Relaxed structures: Pm-3m HoHg(100) on Fm-3m KBr(100)

8 cells of HoHg(100) on 5 of KBr(100), with [01-1] along [01-3]; the film is strained by +0.0% and +0.0% in the plane and +0.1% along its normal. The learned potential PET-MAD placed the film on the substrate, for up to three pairs of terminations. DFT then relaxed up to 6 Å on each side of the interface, with the rest of the substrate held and the rest of the film rigid, and the same atoms of each slab alone.

The interface (30 Br, 32 Hg, 32 Ho and 30 K atoms), relaxed in r2SCAN+rVV10:
124
Lattice="4.6282 9.2563 0 -9.2563 4.6282 0 0 0 46.08" pbc="T T F"
K -2.313 2.314 6.696
Br -4.628 4.626 6.68
Br 0 4.626 6.68
K -6.941 6.942 6.696
K -2.313 6.942 6.696
K 2.315 6.942 6.696
Br -4.628 9.254 6.68
Br 0 9.254 6.68
Br 4.628 9.254 6.68
K -2.313 11.57 6.696
Br -2.319 2.313 9.961
K -9.245 4.636 9.95
K -4.617 4.636 9.95
K 0.012 4.636 9.95
Br -6.947 6.941 9.961
Br -2.319 6.941 9.961
Br 2.31 6.941 9.961
K -4.617 9.264 9.95
K 0.012 9.264 9.95
Br -2.319 11.569 9.961
Br 0 0 13.231
K -2.314 2.314 13.231
Br -4.628 4.628 13.231
Br 0 4.628 13.231
K -6.942 6.942 13.231
K -2.314 6.942 13.231
K 2.314 6.942 13.231
Br -4.628 9.256 13.231
Br 0 9.256 13.231
K -2.314 11.57 13.231
K 0 0 16.503
Br -2.314 2.314 16.503
K -4.628 4.628 16.503
K 0 4.628 16.503
Br -6.942 6.942 16.503
Br -2.314 6.942 16.503
Br 2.314 6.942 16.503
K -4.628 9.256 16.503
K 0 9.256 16.503
Br -2.314 11.57 16.503
K 2.264 6.941 19.574
Br -0.019 0.014 19.811
Br -4.681 4.633 19.826
Br -0.088 4.61 19.809
Br -4.662 9.22 19.81
Br -0.066 9.291 19.812
K -2.356 2.306 19.873
K -7.01 6.954 19.866
K -2.353 6.955 19.871
K -2.374 11.558 19.869
Br 2.219 6.939 22.564
K -4.761 4.647 23.069
K -4.931 9.304 23.144
K -0.064 4.839 23.159
K 4.478 9.051 23.151
K 0.115 9.219 23.164
Br -7.174 6.731 23.436
Br -2.203 11.469 23.425
Br -2.344 2.562 23.455
Br -2.659 7.05 23.479
Ho -2.446 3.362 26.401
Ho -7.204 5.973 26.401
Ho -3.535 7.044 26.412
Ho -1.518 11.541 26.39
Ho 1.032 4.788 26.896
Ho -0.094 8.04 26.886
Ho 3.165 9.169 26.874
Ho -4.969 10.539 26.878
Hg -4.835 4.657 27.843
Hg -0.208 2.341 28.131
Hg -2.53 9.301 28.132
Hg 0.814 10.613 28.132
Hg -3.528 12.89 28.146
Hg -1.532 5.693 28.151
Hg -5.872 7.982 28.16
Hg 2.098 6.985 28.658
Ho -2.579 3.509 30.11
Ho -7.109 5.816 30.111
Ho -3.691 6.931 30.114
Ho -1.367 11.658 30.108
Ho 0.908 4.591 30.216
Ho -0.293 8.172 30.214
Ho 3.284 9.372 30.213
Ho -4.769 10.425 30.213
Hg -0.217 2.353 31.938
Hg -4.845 4.667 31.938
Hg -1.374 5.824 31.938
Hg 2.097 6.981 31.938
Hg -6.002 8.138 31.938
Hg -2.531 9.295 31.938
Hg 0.94 10.452 31.938
Hg -3.688 12.766 31.938
Ho -2.531 3.51 33.77
Ho 0.94 4.667 33.77
Ho -7.159 5.824 33.77
Ho -3.688 6.981 33.77
Ho -0.217 8.138 33.77
Ho 3.254 9.295 33.77
Ho -4.845 10.452 33.77
Ho -1.374 11.609 33.77
Hg -0.214 2.358 35.651
Hg -4.842 4.672 35.651
Hg -1.371 5.829 35.651
Hg 2.1 6.987 35.651
Hg -5.999 8.143 35.651
Hg -2.528 9.301 35.651
Hg 0.943 10.458 35.651
Hg -3.685 12.772 35.651
Ho -2.531 3.504 37.534
Ho 0.94 4.661 37.534
Ho -7.16 5.818 37.534
Ho -3.689 6.975 37.534
Ho -0.217 8.132 37.534
Ho 3.254 9.289 37.534
Ho -4.846 10.446 37.534
Ho -1.374 11.603 37.534
Hg -0.22 2.346 39.218
Hg -4.848 4.66 39.218
Hg -1.377 5.817 39.218
Hg 2.095 6.974 39.218
Hg -6.005 8.131 39.218
Hg -2.534 9.289 39.218
Hg 0.937 10.445 39.218
Hg -3.691 12.76 39.218

The strained slab of Pm-3m HoHg(100) alone (32 Hg and 32 Ho atoms), relaxed in r2SCAN+rVV10:
64
Lattice="4.6282 9.2563 0 -9.2563 4.6282 0 0 0 25.92" pbc="T T F"
Ho -2.546 3.513 6.796
Ho 0.923 4.67 6.797
Ho -7.174 5.829 6.794
Ho -3.703 6.982 6.795
Ho -0.232 8.139 6.795
Ho 3.237 9.299 6.794
Ho -4.863 10.453 6.794
Ho -1.388 11.612 6.794
Hg -3.704 12.769 8.349
Hg -0.233 2.354 8.359
Hg -4.862 4.67 8.357
Hg -1.39 5.828 8.362
Hg 2.082 6.984 8.358
Hg -6.018 8.141 8.359
Hg -2.547 9.299 8.354
Hg 0.924 10.454 8.358
Ho -2.547 3.513 10.324
Ho 0.925 4.67 10.324
Ho -7.176 5.825 10.323
Ho -3.705 6.985 10.324
Ho -0.234 8.142 10.324
Ho 3.238 9.297 10.324
Ho -4.86 10.456 10.323
Ho -1.391 11.613 10.324
Hg -0.234 2.356 12.094
Hg -4.862 4.67 12.094
Hg -1.391 5.827 12.094
Hg 2.08 6.984 12.094
Hg -6.019 8.141 12.094
Hg -2.548 9.298 12.094
Hg 0.923 10.455 12.094
Hg -3.705 12.769 12.094
Ho -2.548 3.513 13.926
Ho 0.923 4.67 13.926
Ho -7.176 5.827 13.926
Ho -3.705 6.984 13.926
Ho -0.234 8.141 13.926
Ho 3.237 9.298 13.926
Ho -4.862 10.455 13.926
Ho -1.391 11.612 13.926
Hg -0.231 2.362 15.807
Hg -4.859 4.676 15.807
Hg -1.388 5.833 15.807
Hg 2.083 6.99 15.807
Hg -6.016 8.147 15.807
Hg -2.545 9.304 15.807
Hg 0.926 10.461 15.807
Hg -3.702 12.775 15.807
Ho -2.548 3.508 17.69
Ho 0.923 4.665 17.69
Ho -7.176 5.822 17.69
Ho -3.705 6.979 17.69
Ho -0.234 8.136 17.69
Ho 3.237 9.293 17.69
Ho -4.862 10.45 17.69
Ho -1.391 11.607 17.69
Hg -0.236 2.35 19.374
Hg -4.864 4.664 19.374
Hg -1.393 5.821 19.374
Hg 2.078 6.978 19.374
Hg -6.022 8.135 19.374
Hg -2.55 9.292 19.374
Hg 0.921 10.449 19.374
Hg -3.708 12.763 19.374

The interface (30 Br, 32 Hg, 32 Ho and 30 K atoms), relaxed in r2SCAN+rVV10:
124
Lattice="4.6282 9.2563 0 -9.2563 4.6282 0 0 0 46.08" pbc="T T F"
Br -4.628 4.626 6.839
Br 0 4.626 6.839
Br -4.628 9.254 6.839
Br 0 9.254 6.839
Br 4.628 9.254 6.839
K -2.313 2.314 6.856
K -6.941 6.942 6.856
K -2.313 6.942 6.856
K 2.315 6.942 6.856
K -2.313 11.57 6.856
Br -2.319 2.313 10.12
K -9.245 4.636 10.11
K -4.617 4.636 10.11
K 0.012 4.636 10.11
Br -6.947 6.941 10.12
Br -2.319 6.941 10.12
Br 2.31 6.941 10.12
K -4.617 9.264 10.11
K 0.012 9.264 10.11
Br -2.319 11.569 10.12
Br 0 0 13.39
K -2.314 2.314 13.39
Br -4.628 4.628 13.39
Br 0 4.628 13.39
K -6.942 6.942 13.39
K -2.314 6.942 13.39
K 2.314 6.942 13.39
Br -4.628 9.256 13.39
Br 0 9.256 13.39
K -2.314 11.57 13.39
K 0 0 16.663
Br -2.314 2.314 16.663
K -4.628 4.628 16.663
K 0 4.628 16.663
Br -6.942 6.942 16.663
Br -2.314 6.942 16.663
Br 2.314 6.942 16.663
K -4.628 9.256 16.663
K 0 9.256 16.663
Br -2.314 11.57 16.663
Br -0.008 0.018 19.932
K -2.317 2.33 19.939
Br -4.634 4.643 19.937
K -6.95 6.962 19.941
K -2.322 6.952 19.938
K 2.301 6.958 19.941
Br -4.638 9.271 19.932
Br -0.008 9.27 19.937
K -2.323 11.585 19.93
Br -0.008 4.644 19.976
Br -2.294 2.314 23.225
K -4.634 4.603 23.2
K -9.226 4.672 23.189
Br -2.366 6.93 23.223
Br -6.934 7 23.227
Br 2.263 7.002 23.226
K -4.671 9.32 23.189
K -0.06 9.263 23.199
Br -2.333 11.586 23.169
K -0.015 4.661 23.296
Hg -1.265 2.431 26.275
Hg -2.404 5.933 26.272
Hg 1.091 7.069 26.288
Hg -7.023 8.201 26.291
Hg -5.924 4.75 26.442
Hg -0.107 10.586 26.438
Hg -3.51 9.401 26.454
Hg -4.709 12.807 26.458
Ho -3.535 3.654 28.035
Ho -0.091 4.748 27.994
Ho -8.245 5.937 28.045
Ho -4.709 7.069 28.044
Ho -1.189 8.199 28.042
Ho 2.218 9.386 28.044
Ho -5.899 10.484 28.046
Ho -2.399 11.704 28.099
Hg -1.256 2.453 29.947
Hg -5.876 4.768 29.927
Hg -2.394 5.922 29.948
Hg 1.077 7.063 29.944
Hg -7.04 8.22 29.943
Hg -3.555 9.379 29.928
Hg -0.081 10.548 29.927
Hg -4.727 12.853 29.928
Ho -3.56 3.601 31.693
Ho -0.088 4.758 31.693
Ho -8.188 5.915 31.693
Ho -4.717 7.072 31.693
Ho -1.246 8.23 31.693
Ho 2.226 9.387 31.693
Ho -5.874 10.544 31.693
Ho -2.403 11.701 31.693
Hg -1.246 2.444 33.525
Hg -5.874 4.758 33.525
Hg -2.403 5.915 33.525
Hg 1.069 7.072 33.525
Hg -7.031 8.23 33.525
Hg -3.56 9.387 33.525
Hg -0.088 10.544 33.525
Hg -4.717 12.858 33.525
Ho -3.559 3.598 35.375
Ho -0.088 4.755 35.375
Ho -8.187 5.912 35.375
Ho -4.716 7.069 35.375
Ho -1.245 8.226 35.375
Ho 2.226 9.383 35.375
Ho -5.873 10.54 35.375
Ho -2.402 11.697 35.375
Hg -1.246 2.446 37.364
Hg -5.875 4.761 37.364
Hg -2.404 5.918 37.364
Hg 1.068 7.075 37.364
Hg -7.032 8.232 37.364
Hg -3.56 9.389 37.364
Hg -0.089 10.546 37.364
Hg -4.718 12.86 37.364
Ho -3.558 3.597 39.075
Ho -0.087 4.754 39.075
Ho -8.187 5.911 39.075
Ho -4.715 7.068 39.075
Ho -1.244 8.225 39.075
Ho 2.227 9.382 39.075
Ho -5.873 10.539 39.075
Ho -2.401 11.696 39.075

The strained slab of Pm-3m HoHg(100) alone (32 Hg and 32 Ho atoms), relaxed in r2SCAN+rVV10:
64
Lattice="4.6282 9.2563 0 -9.2563 4.6282 0 0 0 25.92" pbc="T T F"
Hg -1.246 2.444 6.671
Hg -5.874 4.758 6.671
Hg -2.403 5.915 6.671
Hg 1.068 7.072 6.671
Hg -7.031 8.23 6.671
Hg -3.56 9.387 6.671
Hg -0.089 10.544 6.671
Hg -4.717 12.858 6.671
Ho -3.56 3.602 8.345
Ho -0.089 4.758 8.345
Ho -8.188 5.916 8.345
Ho -4.717 7.073 8.345
Ho -1.246 8.23 8.345
Ho 2.225 9.387 8.345
Ho -5.874 10.544 8.345
Ho -2.403 11.701 8.345
Hg -1.246 2.446 10.224
Hg -5.874 4.76 10.224
Hg -2.403 5.917 10.224
Hg 1.068 7.074 10.224
Hg -7.031 8.231 10.224
Hg -3.56 9.388 10.224
Hg -0.089 10.545 10.224
Hg -4.717 12.859 10.224
Ho -3.56 3.603 11.991
Ho -0.089 4.76 11.991
Ho -8.188 5.917 11.991
Ho -4.717 7.074 11.991
Ho -1.246 8.231 11.991
Ho 2.225 9.388 11.991
Ho -5.874 10.546 11.991
Ho -2.403 11.703 11.991
Hg -1.246 2.446 13.823
Hg -5.874 4.76 13.823
Hg -2.403 5.917 13.823
Hg 1.068 7.074 13.823
Hg -7.031 8.231 13.823
Hg -3.56 9.388 13.823
Hg -0.089 10.546 13.823
Hg -4.717 12.86 13.823
Ho -3.559 3.6 15.673
Ho -0.088 4.757 15.673
Ho -8.188 5.914 15.673
Ho -4.716 7.071 15.673
Ho -1.245 8.228 15.673
Ho 2.226 9.385 15.673
Ho -5.873 10.542 15.673
Ho -2.402 11.699 15.673
Hg -1.247 2.448 17.663
Hg -5.875 4.762 17.663
Hg -2.404 5.919 17.663
Hg 1.067 7.076 17.663
Hg -7.032 8.233 17.663
Hg -3.561 9.39 17.663
Hg -0.09 10.548 17.663
Hg -4.718 12.862 17.663
Ho -3.559 3.599 19.374
Ho -0.088 4.756 19.374
Ho -8.187 5.913 19.374
Ho -4.716 7.07 19.374
Ho -1.245 8.227 19.374
Ho 2.226 9.384 19.374
Ho -5.873 10.541 19.374
Ho -2.402 11.698 19.374
